Relaxed structures from a DFT study of an adlayer of SiH3 on Si-terminated NiSi2(111)

They can include metastable forms and reference structures, such as a clean host or a free molecule. Learned potentials proposed many of the starting structures, and made any amorphous part.

A slab (H3Ni36Si73), relaxed in rev-vdW-DF2 with the first 54 atoms held:
112
Lattice="11.5344 0 0 -5.7672 9.9891 0 0 0 27.5" pbc="T T F"
Si 0 2.22 6
Si 3.845 2.22 6
Si 7.69 2.22 6
Si -1.922 5.55 6
Si 1.922 5.55 6
Si 5.767 5.55 6
Si -3.845 8.879 6
Si 0 8.879 6
Si 3.845 8.879 6
Ni 1.922 1.11 6.785
Ni 5.767 1.11 6.785
Ni 9.612 1.11 6.785
Ni 0 4.44 6.785
Ni 3.845 4.44 6.785
Ni 7.69 4.44 6.785
Ni -1.922 7.769 6.785
Ni 1.922 7.769 6.785
Ni 5.767 7.769 6.785
Si 0 0 7.57
Si 3.845 0 7.57
Si 7.69 0 7.57
Si -1.922 3.33 7.57
Si 1.922 3.33 7.57
Si 5.767 3.33 7.57
Si -3.845 6.659 7.57
Si 0 6.659 7.57
Si 3.845 6.659 7.57
Si 1.922 1.11 9.139
Si 5.767 1.11 9.139
Si 9.612 1.11 9.139
Si 0 4.44 9.139
Si 3.845 4.44 9.139
Si 7.69 4.44 9.139
Si -1.922 7.769 9.139
Si 1.922 7.769 9.139
Si 5.767 7.769 9.139
Ni 0 0 9.924
Ni 3.845 0 9.924
Ni 7.69 0 9.924
Ni -1.922 3.33 9.924
Ni 1.922 3.33 9.924
Ni 5.767 3.33 9.924
Ni -3.845 6.659 9.924
Ni 0 6.659 9.924
Ni 3.845 6.659 9.924
Si 0 2.22 10.709
Si 3.845 2.22 10.709
Si 7.69 2.22 10.709
Si -1.922 5.55 10.709
Si 1.922 5.55 10.709
Si 5.767 5.55 10.709
Si -3.845 8.879 10.709
Si 0 8.879 10.709
Si 3.845 8.879 10.709
Si -1.887 3.31 12.274
Si 1.954 3.31 12.274
Si 5.801 3.311 12.262
Si -3.812 6.642 12.274
Si 0.033 6.64 12.276
Si 3.878 6.642 12.274
Si -5.734 9.97 12.277
Si -1.89 9.969 12.274
Si 1.957 9.968 12.274
Ni 0.036 2.197 13.07
Ni 3.887 2.204 13.055
Ni 7.719 2.203 13.054
Ni -1.891 5.527 13.062
Ni 1.962 5.527 13.061
Ni 5.802 5.521 13.055
Ni -3.81 8.859 13.07
Ni 0.035 8.864 13.062
Ni 3.882 8.859 13.07
Si 1.968 1.092 13.833
Si 9.643 1.092 13.832
Si 5.806 7.739 13.833
Si 5.805 1.09 13.854
Si 0.038 4.422 13.853
Si 3.884 4.417 13.854
Si 7.726 4.417 13.854
Si -1.88 7.745 13.852
Si 1.956 7.745 13.853
Si 3.903 2.19 15.433
Si 7.741 2.191 15.432
Si -1.871 5.514 15.446
Si 1.982 5.515 15.446
Si 5.822 5.514 15.433
Si 0.056 8.852 15.446
Si 0.056 2.193 15.464
Si -3.783 8.844 15.462
Si 3.896 8.844 15.464
Ni 1.994 1.086 16.119
Ni 9.651 1.088 16.117
Ni 5.824 7.719 16.12
Ni 5.823 1.081 16.163
Ni 0.056 4.415 16.162
Ni 3.903 4.406 16.163
Ni 7.742 4.407 16.163
Ni -1.859 7.733 16.16
Ni 1.972 7.733 16.162
Si -1.871 3.289 16.894
Si 1.979 3.288 16.895
Si 5.822 3.298 16.868
Si -3.8 6.631 16.893
Si 0.055 6.628 16.877
Si 3.909 6.632 16.895
Si -5.711 9.957 16.869
Si -1.875 9.964 16.893
Si 1.984 9.965 16.894
Si -5.737 9.978 19.209
H 0.019 1.408 19.684
H -4.516 9.282 19.721
H 4.57 9.272 19.693

A slab (H3Ni36Si73), relaxed in rev-vdW-DF2 with the first 54 atoms held:
112
Lattice="11.5344 0 0 -5.7672 9.9891 0 0 0 27.5" pbc="T T F"
Si 0 2.22 6
Si 3.845 2.22 6
Si 7.69 2.22 6
Si -1.922 5.55 6
Si 1.922 5.55 6
Si 5.767 5.55 6
Si -3.845 8.879 6
Si 0 8.879 6
Si 3.845 8.879 6
Ni 1.922 1.11 6.785
Ni 5.767 1.11 6.785
Ni 9.612 1.11 6.785
Ni 0 4.44 6.785
Ni 3.845 4.44 6.785
Ni 7.69 4.44 6.785
Ni -1.922 7.769 6.785
Ni 1.922 7.769 6.785
Ni 5.767 7.769 6.785
Si 0 0 7.57
Si 3.845 0 7.57
Si 7.69 0 7.57
Si -1.922 3.33 7.57
Si 1.922 3.33 7.57
Si 5.767 3.33 7.57
Si -3.845 6.659 7.57
Si 0 6.659 7.57
Si 3.845 6.659 7.57
Si 1.922 1.11 9.139
Si 5.767 1.11 9.139
Si 9.612 1.11 9.139
Si 0 4.44 9.139
Si 3.845 4.44 9.139
Si 7.69 4.44 9.139
Si -1.922 7.769 9.139
Si 1.922 7.769 9.139
Si 5.767 7.769 9.139
Ni 0 0 9.924
Ni 3.845 0 9.924
Ni 7.69 0 9.924
Ni -1.922 3.33 9.924
Ni 1.922 3.33 9.924
Ni 5.767 3.33 9.924
Ni -3.845 6.659 9.924
Ni 0 6.659 9.924
Ni 3.845 6.659 9.924
Si 0 2.22 10.709
Si 3.845 2.22 10.709
Si 7.69 2.22 10.709
Si -1.922 5.55 10.709
Si 1.922 5.55 10.709
Si 5.767 5.55 10.709
Si -3.845 8.879 10.709
Si 0 8.879 10.709
Si 3.845 8.879 10.709
Si -1.889 3.311 12.276
Si 1.956 3.313 12.274
Si 5.8 3.312 12.274
Si -3.813 6.64 12.274
Si 0.034 6.639 12.274
Si 3.879 6.64 12.277
Si -5.736 9.969 12.274
Si -1.889 9.971 12.262
Si 1.957 9.97 12.274
Ni 0.04 2.197 13.061
Ni 3.88 2.192 13.055
Ni 7.721 2.197 13.062
Ni -1.887 5.534 13.062
Ni 1.96 5.53 13.07
Ni 5.802 5.53 13.07
Ni -3.802 8.864 13.055
Ni 0.029 8.863 13.054
Ni 3.881 8.857 13.07
Si 3.883 4.41 13.834
Si 1.953 7.752 13.831
Si 5.813 7.752 13.833
Si 1.962 1.088 13.854
Si 5.804 1.088 13.854
Si 9.65 1.093 13.853
Si 0.034 4.415 13.853
Si 7.732 4.416 13.853
Si -1.884 7.75 13.854
Si 0.059 2.186 15.446
Si 3.9 2.186 15.433
Si 7.741 2.186 15.446
Si -1.866 5.523 15.446
Si -3.786 8.85 15.432
Si 0.051 8.851 15.432
Si 1.973 5.515 15.464
Si 5.829 5.515 15.463
Si 3.901 8.853 15.464
Ni 3.901 4.391 16.121
Ni 1.961 7.748 16.116
Ni 5.839 7.746 16.119
Ni 1.98 1.078 16.163
Ni 5.82 1.078 16.163
Ni 9.668 1.086 16.162
Ni 0.049 4.404 16.162
Ni 7.753 4.404 16.16
Ni -1.867 7.741 16.163
Si -1.867 3.299 16.877
Si 1.987 3.303 16.895
Si 5.812 3.302 16.893
Si -3.798 6.635 16.893
Si 0.062 6.636 16.894
Si 3.9 6.629 16.869
Si -5.711 9.948 16.894
Si 1.974 9.949 16.894
Si -1.868 9.959 16.868
Si 3.87 6.67 19.209
H 2.637 5.977 19.697
H 5.085 5.971 19.731
H 3.867 8.094 19.669

A slab (H3Ni36Si73), relaxed in rev-vdW-DF2 with the first 54 atoms held:
112
Lattice="11.5344 0 0 -5.7672 9.9891 0 0 0 27.5" pbc="T T F"
Si 0 2.22 6
Si 3.845 2.22 6
Si 7.69 2.22 6
Si -1.922 5.55 6
Si 1.922 5.55 6
Si 5.767 5.55 6
Si -3.845 8.879 6
Si 0 8.879 6
Si 3.845 8.879 6
Ni 1.922 1.11 6.785
Ni 5.767 1.11 6.785
Ni 9.612 1.11 6.785
Ni 0 4.44 6.785
Ni 3.845 4.44 6.785
Ni 7.69 4.44 6.785
Ni -1.922 7.769 6.785
Ni 1.922 7.769 6.785
Ni 5.767 7.769 6.785
Si 0 0 7.57
Si 3.845 0 7.57
Si 7.69 0 7.57
Si -1.922 3.33 7.57
Si 1.922 3.33 7.57
Si 5.767 3.33 7.57
Si -3.845 6.659 7.57
Si 0 6.659 7.57
Si 3.845 6.659 7.57
Si 1.922 1.11 9.139
Si 5.767 1.11 9.139
Si 9.612 1.11 9.139
Si 0 4.44 9.139
Si 3.845 4.44 9.139
Si 7.69 4.44 9.139
Si -1.922 7.769 9.139
Si 1.922 7.769 9.139
Si 5.767 7.769 9.139
Ni 0 0 9.924
Ni 3.845 0 9.924
Ni 7.69 0 9.924
Ni -1.922 3.33 9.924
Ni 1.922 3.33 9.924
Ni 5.767 3.33 9.924
Ni -3.845 6.659 9.924
Ni 0 6.659 9.924
Ni 3.845 6.659 9.924
Si 0 2.22 10.709
Si 3.845 2.22 10.709
Si 7.69 2.22 10.709
Si -1.922 5.55 10.709
Si 1.922 5.55 10.709
Si 5.767 5.55 10.709
Si -3.845 8.879 10.709
Si 0 8.879 10.709
Si 3.845 8.879 10.709
Si -1.886 3.308 12.27
Si 1.955 3.308 12.276
Si 5.807 3.307 12.276
Si -3.813 6.637 12.267
Si 0.038 6.639 12.267
Si 3.88 6.642 12.276
Si -5.734 9.97 12.271
Si -1.887 9.972 12.267
Si 1.96 9.97 12.271
Ni 0.032 2.194 13.076
Ni 3.884 2.2 13.067
Ni 7.737 2.193 13.076
Ni -1.884 5.531 13.054
Ni 1.961 5.528 13.066
Ni 5.804 5.526 13.067
Ni -3.804 8.856 13.055
Ni 0.036 8.857 13.054
Ni 3.883 8.865 13.076
Si 1.964 1.084 13.846
Si 5.809 1.085 13.848
Si 0.039 4.418 13.846
Si 7.733 4.417 13.848
Si -1.88 7.746 13.843
Si 1.961 7.747 13.846
Si 5.81 7.746 13.847
Si 9.655 1.085 13.899
Si 3.885 4.417 13.86
Si 3.905 2.189 15.449
Si -1.862 5.531 15.422
Si 1.986 5.514 15.447
Si 5.826 5.514 15.449
Si -3.768 8.836 15.422
Si 0.047 8.839 15.422
Si 0.056 2.185 15.451
Si 7.758 2.182 15.452
Si 3.904 8.85 15.451
Ni 1.981 1.073 16.148
Ni 0.059 4.405 16.148
Ni 7.755 4.403 16.15
Ni 1.982 7.738 16.148
Ni 5.83 7.739 16.149
Ni 5.832 1.074 16.15
Ni 3.907 4.406 16.165
Ni -1.859 7.734 16.156
Ni 9.676 1.074 16.284
Si -1.861 3.348 16.887
Si 1.985 3.297 16.906
Si 5.826 3.297 16.905
Si -3.785 6.625 16.885
Si 0.062 6.624 16.883
Si 3.906 6.624 16.906
Si -5.662 9.929 16.88
Si 1.938 9.929 16.887
Si -1.862 9.956 16.884
Si 9.681 1.071 18.66
H -0.646 1.768 19.228
H 8.473 1.768 19.226
H 3.911 9.665 19.224

A slab (H9Ni36Si75), relaxed in rev-vdW-DF2 with the first 54 atoms held:
120
Lattice="11.5344 0 0 -5.7672 9.9891 0 0 0 27.5" pbc="T T F"
Si 0 2.22 6
Si 3.845 2.22 6
Si 7.69 2.22 6
Si -1.922 5.55 6
Si 1.922 5.55 6
Si 5.767 5.55 6
Si -3.845 8.879 6
Si 0 8.879 6
Si 3.845 8.879 6
Ni 1.922 1.11 6.785
Ni 5.767 1.11 6.785
Ni 9.612 1.11 6.785
Ni 0 4.44 6.785
Ni 3.845 4.44 6.785
Ni 7.69 4.44 6.785
Ni -1.922 7.769 6.785
Ni 1.922 7.769 6.785
Ni 5.767 7.769 6.785
Si 0 0 7.57
Si 3.845 0 7.57
Si 7.69 0 7.57
Si -1.922 3.33 7.57
Si 1.922 3.33 7.57
Si 5.767 3.33 7.57
Si -3.845 6.659 7.57
Si 0 6.659 7.57
Si 3.845 6.659 7.57
Si 1.922 1.11 9.139
Si 5.767 1.11 9.139
Si 9.612 1.11 9.139
Si 0 4.44 9.139
Si 3.845 4.44 9.139
Si 7.69 4.44 9.139
Si -1.922 7.769 9.139
Si 1.922 7.769 9.139
Si 5.767 7.769 9.139
Ni 0 0 9.924
Ni 3.845 0 9.924
Ni 7.69 0 9.924
Ni -1.922 3.33 9.924
Ni 1.922 3.33 9.924
Ni 5.767 3.33 9.924
Ni -3.845 6.659 9.924
Ni 0 6.659 9.924
Ni 3.845 6.659 9.924
Si 0 2.22 10.709
Si 3.845 2.22 10.709
Si 7.69 2.22 10.709
Si -1.922 5.55 10.709
Si 1.922 5.55 10.709
Si 5.767 5.55 10.709
Si -3.845 8.879 10.709
Si 0 8.879 10.709
Si 3.845 8.879 10.709
Si -1.889 3.311 12.281
Si 1.955 3.31 12.281
Si 5.8 3.311 12.275
Si -3.812 6.64 12.28
Si 0.033 6.64 12.275
Si 3.878 6.641 12.281
Si -5.735 9.97 12.275
Si -1.889 9.971 12.281
Si 1.955 9.969 12.281
Ni 0.035 2.196 13.053
Ni 3.883 2.201 13.053
Ni 7.723 2.201 13.054
Ni -1.885 5.531 13.053
Ni 1.955 5.53 13.054
Ni 5.802 5.526 13.053
Ni -3.812 8.86 13.054
Ni 0.035 8.855 13.053
Ni 3.882 8.861 13.053
Si 1.961 1.089 13.845
Si 5.804 1.087 13.845
Si 9.647 1.089 13.845
Si 0.037 4.417 13.845
Si 3.88 4.419 13.845
Si 7.728 4.419 13.845
Si -1.887 7.749 13.845
Si 1.96 7.748 13.845
Si 5.804 7.747 13.845
Si 0.055 2.181 15.46
Si 3.906 2.191 15.46
Si 7.739 2.191 15.459
Si -1.861 5.521 15.46
Si 1.972 5.521 15.459
Si 5.822 5.511 15.46
Si 0.055 8.841 15.46
Si -3.796 8.851 15.459
Si 3.905 8.85 15.46
Ni 1.991 1.086 16.126
Ni 5.823 1.062 16.126
Ni 9.653 1.086 16.127
Ni 0.055 4.392 16.126
Ni 3.886 4.416 16.127
Ni 7.759 4.416 16.126
Ni -1.882 7.746 16.126
Ni 1.991 7.745 16.127
Ni 5.822 7.722 16.126
Si -1.869 3.3 16.917
Si 1.975 3.298 16.917
Si 5.823 3.298 16.898
Si -3.792 6.628 16.917
Si 0.055 6.627 16.899
Si 3.898 6.629 16.917
Si -5.712 9.957 16.898
Si -1.869 9.959 16.917
Si 1.975 9.958 16.917
Si 5.814 3.305 19.242
Si 0.031 6.63 19.242
Si -5.714 9.961 19.242
H 0.052 1.387 19.731
H 4.589 2.599 19.731
H 7.037 2.601 19.74
H 5.812 4.72 19.728
H -1.198 5.922 19.718
H 1.25 5.924 19.749
H 0.025 8.044 19.732
H -4.49 9.256 19.735
H 4.596 9.255 19.734

A slab (H9Ni36Si75), relaxed in rev-vdW-DF2 with the first 54 atoms held:
120
Lattice="11.5344 0 0 -5.7672 9.9891 0 0 0 27.5" pbc="T T F"
Si 0 2.22 6
Si 3.845 2.22 6
Si 7.69 2.22 6
Si -1.922 5.55 6
Si 1.922 5.55 6
Si 5.767 5.55 6
Si -3.845 8.879 6
Si 0 8.879 6
Si 3.845 8.879 6
Ni 1.922 1.11 6.785
Ni 5.767 1.11 6.785
Ni 9.612 1.11 6.785
Ni 0 4.44 6.785
Ni 3.845 4.44 6.785
Ni 7.69 4.44 6.785
Ni -1.922 7.769 6.785
Ni 1.922 7.769 6.785
Ni 5.767 7.769 6.785
Si 0 0 7.57
Si 3.845 0 7.57
Si 7.69 0 7.57
Si -1.922 3.33 7.57
Si 1.922 3.33 7.57
Si 5.767 3.33 7.57
Si -3.845 6.659 7.57
Si 0 6.659 7.57
Si 3.845 6.659 7.57
Si 1.922 1.11 9.139
Si 5.767 1.11 9.139
Si 9.612 1.11 9.139
Si 0 4.44 9.139
Si 3.845 4.44 9.139
Si 7.69 4.44 9.139
Si -1.922 7.769 9.139
Si 1.922 7.769 9.139
Si 5.767 7.769 9.139
Ni 0 0 9.924
Ni 3.845 0 9.924
Ni 7.69 0 9.924
Ni -1.922 3.33 9.924
Ni 1.922 3.33 9.924
Ni 5.767 3.33 9.924
Ni -3.845 6.659 9.924
Ni 0 6.659 9.924
Ni 3.845 6.659 9.924
Si 0 2.22 10.709
Si 3.845 2.22 10.709
Si 7.69 2.22 10.709
Si -1.922 5.55 10.709
Si 1.922 5.55 10.709
Si 5.767 5.55 10.709
Si -3.845 8.879 10.709
Si 0 8.879 10.709
Si 3.845 8.879 10.709
Si -1.887 3.311 12.282
Si 1.955 3.312 12.287
Si 5.798 3.308 12.28
Si -3.81 6.634 12.272
Si 0.033 6.637 12.285
Si 3.877 6.64 12.279
Si -5.731 9.974 12.268
Si -1.89 9.967 12.279
Si 1.953 9.97 12.269
Ni 7.727 2.193 13.049
Ni -3.816 8.848 13.043
Ni 3.886 8.868 13.038
Ni 0.032 2.194 13.06
Ni 3.879 2.193 13.061
Ni -1.89 5.53 13.068
Ni 1.96 5.535 13.069
Ni 5.806 5.533 13.056
Ni 0.037 8.859 13.056
Si 1.958 1.079 13.835
Si 0.041 4.414 13.836
Si 3.887 4.412 13.844
Si 7.722 4.409 13.842
Si 5.799 7.75 13.835
Si -1.888 7.751 13.826
Si 1.968 7.759 13.832
Si 5.808 1.089 13.86
Si 9.648 1.087 13.864
Si 7.748 2.174 15.438
Si -3.789 8.836 15.44
Si 3.91 8.856 15.421
Si 0.058 2.183 15.466
Si 3.898 2.185 15.466
Si -1.872 5.5 15.485
Si 1.986 5.525 15.488
Si 5.832 5.52 15.458
Si 0.054 8.841 15.456
Ni 1.981 1.054 16.113
Ni 0.056 4.401 16.11
Ni 3.917 4.412 16.13
Ni 7.74 4.373 16.126
Ni -1.868 7.734 16.1
Ni 5.813 7.748 16.119
Ni 2.001 7.758 16.11
Ni 5.822 1.073 16.165
Ni 9.669 1.074 16.17
Si -1.852 3.307 16.93
Si 1.983 3.291 16.907
Si 5.82 3.295 16.9
Si -3.789 6.616 16.895
Si 0.064 6.623 16.896
Si 3.906 6.636 16.907
Si -5.702 9.947 16.901
Si -1.884 9.927 16.904
Si 1.983 9.954 16.882
Si 2.086 2.92 19.22
Si 7.426 6.516 19.218
Si 0.327 6.996 19.2
H 6.073 5.913 19.437
H 0.157 8.468 19.417
H 3.319 2.11 19.479
H 0.88 2.136 19.633
H 1.707 6.593 19.607
H -4.072 7.895 19.799
H -3.072 5.662 19.871
H 2.153 4.191 20.005
H -0.676 6.249 20.019

A slab (H9Ni36Si75), relaxed in rev-vdW-DF2 with the first 54 atoms held:
120
Lattice="11.5344 0 0 -5.7672 9.9891 0 0 0 27.5" pbc="T T F"
Si 0 2.22 6
Si 3.845 2.22 6
Si 7.69 2.22 6
Si -1.922 5.55 6
Si 1.922 5.55 6
Si 5.767 5.55 6
Si -3.845 8.879 6
Si 0 8.879 6
Si 3.845 8.879 6
Ni 1.922 1.11 6.785
Ni 5.767 1.11 6.785
Ni 9.612 1.11 6.785
Ni 0 4.44 6.785
Ni 3.845 4.44 6.785
Ni 7.69 4.44 6.785
Ni -1.922 7.769 6.785
Ni 1.922 7.769 6.785
Ni 5.767 7.769 6.785
Si 0 0 7.57
Si 3.845 0 7.57
Si 7.69 0 7.57
Si -1.922 3.33 7.57
Si 1.922 3.33 7.57
Si 5.767 3.33 7.57
Si -3.845 6.659 7.57
Si 0 6.659 7.57
Si 3.845 6.659 7.57
Si 1.922 1.11 9.139
Si 5.767 1.11 9.139
Si 9.612 1.11 9.139
Si 0 4.44 9.139
Si 3.845 4.44 9.139
Si 7.69 4.44 9.139
Si -1.922 7.769 9.139
Si 1.922 7.769 9.139
Si 5.767 7.769 9.139
Ni 0 0 9.924
Ni 3.845 0 9.924
Ni 7.69 0 9.924
Ni -1.922 3.33 9.924
Ni 1.922 3.33 9.924
Ni 5.767 3.33 9.924
Ni -3.845 6.659 9.924
Ni 0 6.659 9.924
Ni 3.845 6.659 9.924
Si 0 2.22 10.709
Si 3.845 2.22 10.709
Si 7.69 2.22 10.709
Si -1.922 5.55 10.709
Si 1.922 5.55 10.709
Si 5.767 5.55 10.709
Si -3.845 8.879 10.709
Si 0 8.879 10.709
Si 3.845 8.879 10.709
Si -1.89 3.307 12.267
Si 1.959 3.308 12.286
Si 5.796 3.31 12.287
Si -3.815 6.642 12.267
Si 0.036 6.643 12.267
Si 3.878 6.642 12.279
Si -5.736 9.969 12.279
Si -1.891 9.974 12.287
Si 1.954 9.971 12.278
Ni -1.887 5.529 13.026
Ni 0.031 2.205 13.056
Ni 3.881 2.199 13.094
Ni 7.728 2.208 13.058
Ni 1.951 5.53 13.056
Ni 5.811 5.532 13.057
Ni -3.808 8.851 13.057
Ni 0.03 8.852 13.058
Ni 3.877 8.86 13.06
Si 1.947 1.08 13.823
Si 5.817 1.081 13.826
Si 0.029 4.423 13.823
Si 3.884 4.433 13.823
Si 7.736 4.425 13.826
Si -1.886 7.736 13.826
Si 9.649 1.085 13.858
Si 1.963 7.75 13.858
Si 5.799 7.751 13.86
Si -1.867 5.517 15.394
Si 3.902 8.846 15.449
Si 0.05 2.188 15.456
Si 3.903 2.186 15.523
Si 7.751 2.188 15.455
Si 1.975 5.522 15.456
Si 5.829 5.522 15.457
Si -3.79 8.84 15.457
Si 0.059 8.841 15.455
Ni 1.965 1.069 16.1
Ni 5.839 1.068 16.104
Ni 0.036 4.418 16.106
Ni 3.902 4.424 16.1
Ni 7.767 4.418 16.108
Ni -1.865 7.713 16.108
Ni 9.668 1.072 16.168
Ni 1.984 7.739 16.168
Ni 5.82 7.739 16.169
Si -1.868 3.317 16.879
Si 1.974 3.3 16.885
Si 5.83 3.3 16.885
Si -3.774 6.619 16.883
Si 0.038 6.619 16.879
Si 3.899 6.615 16.905
Si -1.866 9.95 16.886
Si -5.702 9.965 16.905
Si 1.968 9.963 16.904
Si 1.595 3.522 19.192
Si 6.175 3.514 19.198
Si -1.888 9.542 19.197
H 0.285 2.865 19.497
H 7.484 2.862 19.516
H 1.5 4.985 19.492
H 6.257 4.977 19.505
H -3.11 8.73 19.495
H -0.666 8.742 19.524
H 3.863 0.798 20.02
H 2.668 2.909 20.031
H 5.095 2.892 20.019

A slab (H9Ni36Si75), relaxed in rev-vdW-DF2 with the first 54 atoms held:
120
Lattice="11.5344 0 0 -5.7672 9.9891 0 0 0 27.5" pbc="T T F"
Si 0 2.22 6
Si 3.845 2.22 6
Si 7.69 2.22 6
Si -1.922 5.55 6
Si 1.922 5.55 6
Si 5.767 5.55 6
Si -3.845 8.879 6
Si 0 8.879 6
Si 3.845 8.879 6
Ni 1.922 1.11 6.785
Ni 5.767 1.11 6.785
Ni 9.612 1.11 6.785
Ni 0 4.44 6.785
Ni 3.845 4.44 6.785
Ni 7.69 4.44 6.785
Ni -1.922 7.769 6.785
Ni 1.922 7.769 6.785
Ni 5.767 7.769 6.785
Si 0 0 7.57
Si 3.845 0 7.57
Si 7.69 0 7.57
Si -1.922 3.33 7.57
Si 1.922 3.33 7.57
Si 5.767 3.33 7.57
Si -3.845 6.659 7.57
Si 0 6.659 7.57
Si 3.845 6.659 7.57
Si 1.922 1.11 9.139
Si 5.767 1.11 9.139
Si 9.612 1.11 9.139
Si 0 4.44 9.139
Si 3.845 4.44 9.139
Si 7.69 4.44 9.139
Si -1.922 7.769 9.139
Si 1.922 7.769 9.139
Si 5.767 7.769 9.139
Ni 0 0 9.924
Ni 3.845 0 9.924
Ni 7.69 0 9.924
Ni -1.922 3.33 9.924
Ni 1.922 3.33 9.924
Ni 5.767 3.33 9.924
Ni -3.845 6.659 9.924
Ni 0 6.659 9.924
Ni 3.845 6.659 9.924
Si 0 2.22 10.709
Si 3.845 2.22 10.709
Si 7.69 2.22 10.709
Si -1.922 5.55 10.709
Si 1.922 5.55 10.709
Si 5.767 5.55 10.709
Si -3.845 8.879 10.709
Si 0 8.879 10.709
Si 3.845 8.879 10.709
Si -1.887 3.311 12.282
Si 1.955 3.312 12.287
Si 5.798 3.308 12.28
Si -3.81 6.634 12.272
Si 0.033 6.637 12.285
Si 3.877 6.64 12.279
Si -5.731 9.974 12.268
Si -1.89 9.967 12.279
Si 1.953 9.97 12.269
Ni 7.727 2.192 13.049
Ni -3.816 8.848 13.043
Ni 3.886 8.867 13.038
Ni 0.032 2.194 13.06
Ni 3.879 2.193 13.061
Ni -1.89 5.53 13.068
Ni 1.96 5.535 13.069
Ni 5.806 5.533 13.056
Ni 0.037 8.859 13.056
Si 1.958 1.079 13.835
Si 0.041 4.414 13.836
Si 3.887 4.412 13.844
Si 7.722 4.408 13.841
Si 5.799 7.75 13.836
Si -1.888 7.751 13.826
Si 1.968 7.759 13.832
Si 5.808 1.089 13.86
Si 9.648 1.087 13.864
Si 7.748 2.174 15.438
Si -3.789 8.836 15.44
Si 3.91 8.856 15.421
Si 0.058 2.183 15.466
Si 3.898 2.184 15.466
Si -1.873 5.5 15.486
Si 1.986 5.524 15.488
Si 5.832 5.52 15.458
Si 0.054 8.841 15.456
Ni 1.981 1.054 16.113
Ni 0.055 4.401 16.111
Ni 3.917 4.412 16.13
Ni 7.74 4.372 16.125
Ni -1.868 7.735 16.1
Ni 5.814 7.748 16.119
Ni 2.001 7.758 16.11
Ni 5.822 1.072 16.165
Ni 9.669 1.074 16.17
Si -1.852 3.307 16.93
Si 1.983 3.291 16.907
Si 5.82 3.294 16.9
Si -3.789 6.616 16.895
Si 0.063 6.624 16.896
Si 3.906 6.636 16.907
Si -5.702 9.947 16.901
Si -1.884 9.927 16.904
Si 1.983 9.954 16.882
Si 2.086 2.923 19.221
Si 7.43 6.506 19.218
Si 0.322 7.004 19.2
H 6.076 5.906 19.436
H 0.154 8.477 19.41
H 3.319 2.115 19.481
H 0.88 2.139 19.634
H 1.7 6.601 19.612
H -4.062 7.881 19.808
H -3.07 5.643 19.864
H 2.151 4.196 20.003
H -0.685 6.262 20.019

A slab (H15Ni36Si77), relaxed in rev-vdW-DF2 with the first 54 atoms held:
128
Lattice="11.5344 0 0 -5.7672 9.9891 0 0 0 27.5" pbc="T T F"
Si 0 2.22 6
Si 3.845 2.22 6
Si 7.69 2.22 6
Si -1.922 5.55 6
Si 1.922 5.55 6
Si 5.767 5.55 6
Si -3.845 8.879 6
Si 0 8.879 6
Si 3.845 8.879 6
Ni 1.922 1.11 6.785
Ni 5.767 1.11 6.785
Ni 9.612 1.11 6.785
Ni 0 4.44 6.785
Ni 3.845 4.44 6.785
Ni 7.69 4.44 6.785
Ni -1.922 7.769 6.785
Ni 1.922 7.769 6.785
Ni 5.767 7.769 6.785
Si 0 0 7.57
Si 3.845 0 7.57
Si 7.69 0 7.57
Si -1.922 3.33 7.57
Si 1.922 3.33 7.57
Si 5.767 3.33 7.57
Si -3.845 6.659 7.57
Si 0 6.659 7.57
Si 3.845 6.659 7.57
Si 1.922 1.11 9.139
Si 5.767 1.11 9.139
Si 9.612 1.11 9.139
Si 0 4.44 9.139
Si 3.845 4.44 9.139
Si 7.69 4.44 9.139
Si -1.922 7.769 9.139
Si 1.922 7.769 9.139
Si 5.767 7.769 9.139
Ni 0 0 9.924
Ni 3.845 0 9.924
Ni 7.69 0 9.924
Ni -1.922 3.33 9.924
Ni 1.922 3.33 9.924
Ni 5.767 3.33 9.924
Ni -3.845 6.659 9.924
Ni 0 6.659 9.924
Ni 3.845 6.659 9.924
Si 0 2.22 10.709
Si 3.845 2.22 10.709
Si 7.69 2.22 10.709
Si -1.922 5.55 10.709
Si 1.922 5.55 10.709
Si 5.767 5.55 10.709
Si -3.845 8.879 10.709
Si 0 8.879 10.709
Si 3.845 8.879 10.709
Si -1.89 3.306 12.285
Si 1.949 3.317 12.282
Si 5.799 3.311 12.273
Si -3.806 6.64 12.281
Si 0.031 6.639 12.294
Si 3.88 6.64 12.285
Si -5.734 9.969 12.282
Si -1.892 9.972 12.285
Si 1.951 9.962 12.281
Ni 0.035 2.195 13.047
Ni 3.875 2.209 13.037
Ni 7.718 2.191 13.036
Ni 5.81 5.528 13.039
Ni 3.882 8.859 13.049
Ni -1.89 5.52 13.061
Ni 1.962 5.532 13.06
Ni -3.812 8.86 13.05
Ni 0.029 8.861 13.06
Si 1.96 1.092 13.823
Si 5.797 1.094 13.834
Si 9.643 1.087 13.822
Si 0.044 4.418 13.838
Si 3.889 4.42 13.836
Si 7.723 4.407 13.836
Si -1.889 7.738 13.839
Si 5.806 7.744 13.824
Si 1.954 7.754 13.839
Si 3.884 2.204 15.442
Si 7.739 2.16 15.44
Si 5.849 5.518 15.441
Si 0.045 2.181 15.474
Si -1.864 5.507 15.494
Si 1.984 5.517 15.492
Si 0.052 8.847 15.494
Si 3.91 8.832 15.472
Si -3.784 8.857 15.475
Ni 1.979 1.087 16.091
Ni 5.79 1.091 16.108
Ni 9.658 1.066 16.09
Ni 0.057 4.396 16.107
Ni 3.931 4.427 16.11
Ni 7.751 4.366 16.11
Ni -1.871 7.738 16.108
Ni 1.985 7.736 16.108
Ni 5.835 7.726 16.092
Si -1.86 3.273 16.924
Si 1.987 3.305 16.911
Si 5.822 3.296 16.885
Si -3.783 6.611 16.91
Si 0.056 6.623 16.945
Si 3.912 6.643 16.922
Si -5.712 9.954 16.895
Si -1.889 9.957 16.929
Si 1.966 9.957 16.912
Si 7.378 0.369 19.204
Si 2.51 3.371 19.205
Si 7.547 6.112 19.202
Si 0.046 6.607 19.313
Si -5.728 9.95 19.25
H 7.44 1.853 19.396
H 3.761 2.564 19.376
H 6.219 5.438 19.368
H 2.781 4.788 19.602
H -2.901 5.161 19.592
H 0.244 9.87 19.57
H -0.558 1.239 19.747
H 4.991 8.797 19.738
H -0.198 5.218 19.81
H 1.365 7.084 19.832
H -1.034 7.505 19.827
H -4.328 9.822 19.759
H 1.433 2.811 20.076
H -3.928 7.319 20.081
H 2.622 9.699 20.086
